Relaxed point defects in PrPa2O6 (P-3m1)

Each is one defect in a periodic cell, named by the atoms that it adds and removes. Nearby atoms may have rearranged, and its site needn't be the most stable one. Unless it was free, the lattice is the bulk crystal's, which may come from another functional.

One O vacancy (O47Pa16Pr8, net moment 0.2 μB), relaxed in r2SCAN:
71
Lattice="7.854 -6.7481 0.0197 0 -6.7204 -9.4328 15.708 13.4409 18.8657" pbc="T T T"
O 3.935 -6.729 -6.887
Pa 5.9 -7.847 -6.28
Pa 7.854 -11.152 -6.244
O 7.854 -8.975 -5.459
O 3.893 -4.514 -3.98
O 5.887 -7.869 -3.941
O 9.821 -7.869 -3.941
Pa 5.873 -5.603 -3.157
Pa 7.854 -8.987 -3.127
Pa 3.915 -2.236 -3.134
O 7.854 -6.73 -2.55
O 1.979 -3.366 -2.527
O 5.86 -3.38 -2.54
O 5.883 -5.63 -0.973
O 9.825 -5.63 -0.973
O 7.854 -2.285 -0.961
O 3.92 -2.251 -0.942
Pr 7.854 -6.746 -0.087
Pr 11.774 -6.745 0.018
Pr 5.892 -3.38 0.009
Pr 9.816 -3.38 0.009
Pr 7.854 -0.006 -0.001
O 7.854 -4.591 1.025
O 11.767 -4.494 0.976
O 5.89 -1.112 0.968
O 9.818 -1.112 0.968
O 7.854 0 2.546
O 11.773 -0.008 2.546
O 9.812 -3.355 2.557
O 13.729 -3.406 2.553
Pa 3.92 2.222 3.136
Pa 15.708 -4.509 3.157
Pa 13.674 -1.181 3.183
Pa 9.808 -1.127 3.153
O 15.708 -2.134 3.883
O 11.79 -2.253 3.966
O 5.891 1.113 3.961
O 9.817 1.113 3.961
O 13.733 -1.153 5.527
O 17.683 -1.153 5.527
O 11.815 2.207 5.453
O 7.854 2.27 5.458
Pa 15.708 -2.258 6.3
Pa 9.835 1.117 6.276
Pa 13.753 1.105 6.297
Pa 11.793 4.485 6.299
O 11.776 -0.027 6.908
O 15.708 -0.028 6.914
O 9.848 3.341 6.893
O 13.729 3.354 6.906
O 13.737 1.089 8.481
O 17.679 1.089 8.481
O 15.708 4.449 8.459
O 11.788 4.469 8.491
Pr 13.746 3.344 9.447
Pr 17.67 3.344 9.447
Pr 19.642 -0.025 9.451
O 15.708 2.231 10.412
O 19.649 2.226 10.409
O 13.831 5.641 10.457
O 17.585 5.641 10.457
O 17.687 3.314 11.986
O 21.604 3.365 11.99
Pa 17.742 5.539 12.616
Pa 11.788 8.942 12.569
O 13.868 7.766 13.32
O 17.548 7.766 13.32
O 19.626 4.468 13.399
O 15.708 8.971 14.963
Pa 17.663 7.826 15.73
O 19.64 6.693 16.341
